Relaxed crystal structures

V3AsN (Cmcm), relaxed in r2SCANh:
{"group": "Cmcm", "cell": {"a": 3.251, "b": 10.129, "c": 7.469}, "sites": [["V", "4c", 0, 0.0448, 0.25], ["V", "8f", 0, 0.3782, 0.0543], ["As", "4c", 0, 0.7381, 0.25], ["N", "4a", 0, 0, 0]]}
